Relaxed structures: I-42m Cu2CdSiTe4(001) on F-43m InP(110)

2 cells of Cu2CdSiTe4(001) on 3 of InP(110), with [010] along [001]; the film is strained by +2.0% and −3.8% in the plane and +1.3% along its normal. The learned potential PET-MAD placed the film on the substrate, for up to three pairs of terminations. DFT then relaxed up to 6 Å on each side of the interface, with the rest of the substrate held and the rest of the film rigid, and the same atoms of each slab alone.

The interface (8 Cd, 16 Cu, 33 In, 33 P, 8 Si and 32 Te atoms), relaxed in r2SCAN+rVV10:
130
Lattice="0 5.886 0 -12.4861 0 0 0 0 60.48" pbc="T T F"
P -10.407 4.235 7.672
P -6.245 4.235 7.672
P -2.083 4.235 7.672
In -8.327 5.468 8.333
In -4.165 5.468 8.333
In -0.003 5.468 8.333
In -10.403 2.93 9.893
In -6.24 2.93 9.893
In -2.079 2.93 9.893
P -12.484 1.466 9.993
P -8.322 1.466 9.993
P -4.16 1.466 9.993
P -10.404 4.383 12.027
P -6.242 4.383 12.027
P -2.08 4.383 12.027
In -12.484 5.865 12.087
In -8.322 5.865 12.087
In -4.16 5.865 12.087
P -8.324 1.472 14.133
P -4.162 1.472 14.133
P 0 1.472 14.133
In -10.405 2.943 14.133
In -6.243 2.943 14.133
In -2.081 2.943 14.133
In -8.324 0 16.214
In -4.162 0 16.214
In 0 0 16.214
P -10.405 4.415 16.214
P -6.243 4.415 16.214
P -2.081 4.415 16.214
P -8.324 1.472 18.295
P -4.162 1.472 18.295
P 0 1.472 18.295
In -10.405 2.943 18.295
In -6.243 2.943 18.295
In -2.081 2.943 18.295
In -8.324 0 20.376
In -4.162 0 20.376
In 0 0 20.376
P -10.405 4.415 20.376
P -6.243 4.415 20.376
P -2.081 4.415 20.376
P -8.324 1.472 22.457
P -4.162 1.472 22.457
P 0 1.472 22.457
In -10.405 2.943 22.457
In -6.243 2.943 22.457
In -2.081 2.943 22.457
In -8.314 0.021 24.546
P -10.393 4.422 24.524
P -2.095 4.432 24.494
In -12.477 5.864 24.51
In -4.197 5.881 24.536
P -6.258 4.39 24.574
In -2.049 2.908 26.518
P -12.471 1.445 26.592
P -8.363 1.547 26.62
P -4.163 1.488 26.632
In -10.465 3 26.636
In -6.24 2.967 26.724
In -8.444 5.625 28.373
In -12.432 5.683 28.514
In -4.108 5.655 28.495
P -2.029 4.253 28.636
P -6.276 4.43 28.82
P -10.447 4.195 28.869
Cu -1.57 3.468 30.64
Cu -7.141 3.807 30.785
Te -12.44 1.752 31.391
Te -6.066 1.746 31.624
Te -9.017 5.28 31.653
Te -2.971 5.243 31.77
Cd -10.759 3.482 33.008
Si -1.367 0.608 33.235
Si -7.577 0.637 33.308
Cd -4.589 3.479 33.256
Te -2.747 2.016 34.844
Te -9.053 2.056 34.806
Te -12.36 5.107 34.761
Te -6.158 5.156 34.895
Cu -10.703 0.641 36.186
Cu -4.46 0.641 36.186
Cu -7.58 3.584 36.229
Cu -1.337 3.584 36.229
Te -12.13 2.224 37.587
Te -5.887 2.224 37.587
Te -9.274 4.944 37.587
Te -3.03 4.944 37.587
Cd -7.582 0.644 39.198
Cd -1.339 0.644 39.198
Si -10.702 3.585 39.193
Si -4.459 3.585 39.193
Te -9.277 2.227 40.804
Te -3.034 2.227 40.804
Te -12.13 4.943 40.799
Te -5.887 4.943 40.799
Cu -10.702 0.641 42.202
Cu -4.459 0.641 42.202
Cu -7.581 3.584 42.158
Cu -1.338 3.584 42.158
Te -12.395 2.001 43.559
Te -6.152 2.001 43.559
Te -9.008 5.167 43.559
Te -2.765 5.167 43.559
Si -7.581 0.642 45.165
Si -1.338 0.642 45.165
Cd -10.704 3.587 45.171
Cd -4.461 3.587 45.171
Te -9.008 2 46.771
Te -2.765 2 46.771
Te -12.398 5.17 46.776
Te -6.155 5.17 46.776
Cu -10.703 0.641 48.131
Cu -4.46 0.641 48.131
Cu -7.58 3.584 48.174
Cu -1.337 3.584 48.174
Te -12.133 2.202 49.527
Te -5.89 2.202 49.527
Te -9.274 4.967 49.526
Te -3.031 4.967 49.526
Si -10.702 3.584 51.112
Si -4.459 3.584 51.112
Cd -7.586 0.641 51.203
Cd -1.343 0.641 51.203
Cu -10.701 0.662 52.849
Cu -4.458 0.662 52.849
Te -9.117 2.478 52.757
Te -2.874 2.478 52.757
Te -12.264 4.716 52.757
Te -6.021 4.716 52.757

The strained slab of I-42m Cu2CdSiTe4(001) alone (8 Cd, 16 Cu, 8 Si and 32 Te atoms), relaxed in r2SCAN+rVV10:
64
Lattice="0 5.886 0 -12.4861 0 0 0 0 34.56" pbc="T T F"
Cu -7.59 3.587 6.574
Cu -1.345 3.587 6.575
Te -12.252 1.777 6.688
Te -6.011 1.778 6.687
Te -9.161 5.404 6.688
Te -2.917 5.403 6.688
Si -7.584 0.646 8.345
Si -1.34 0.646 8.345
Cd -10.704 3.589 8.264
Cd -4.462 3.589 8.264
Te -9.015 2.028 9.935
Te -2.772 2.028 9.935
Te -12.396 5.148 9.934
Te -6.153 5.149 9.934
Cu -10.706 0.645 11.287
Cu -4.463 0.645 11.287
Cu -7.584 3.588 11.33
Cu -1.341 3.588 11.33
Te -12.133 2.228 12.688
Te -5.89 2.228 12.688
Te -9.277 4.949 12.688
Te -3.034 4.949 12.688
Cd -7.586 0.649 14.299
Cd -1.343 0.649 14.299
Si -10.706 3.59 14.294
Si -4.463 3.59 14.294
Te -9.28 2.231 15.905
Te -3.037 2.231 15.905
Te -12.133 4.948 15.899
Te -5.89 4.948 15.899
Cu -10.706 0.645 17.302
Cu -4.462 0.645 17.302
Cu -7.585 3.588 17.259
Cu -1.342 3.588 17.259
Te -12.399 2.006 18.66
Te -6.155 2.006 18.66
Te -9.012 5.171 18.66
Te -2.768 5.171 18.66
Si -7.584 0.647 20.266
Si -1.341 0.647 20.266
Cd -10.707 3.592 20.271
Cd -4.464 3.592 20.271
Te -9.012 2.005 21.872
Te -2.769 2.005 21.872
Te -12.402 5.174 21.877
Te -6.159 5.174 21.877
Cu -10.706 0.645 23.232
Cu -4.463 0.645 23.232
Cu -7.584 3.588 23.275
Cu -1.341 3.588 23.275
Te -12.136 2.207 24.628
Te -5.893 2.207 24.628
Te -9.277 4.972 24.627
Te -3.034 4.972 24.627
Si -10.705 3.588 26.213
Si -4.462 3.588 26.213
Cd -7.589 0.645 26.304
Cd -1.346 0.645 26.304
Te -9.121 2.482 27.858
Te -2.877 2.482 27.858
Te -12.268 4.721 27.858
Te -6.025 4.721 27.858
Cu -10.705 0.666 27.95
Cu -4.462 0.666 27.95
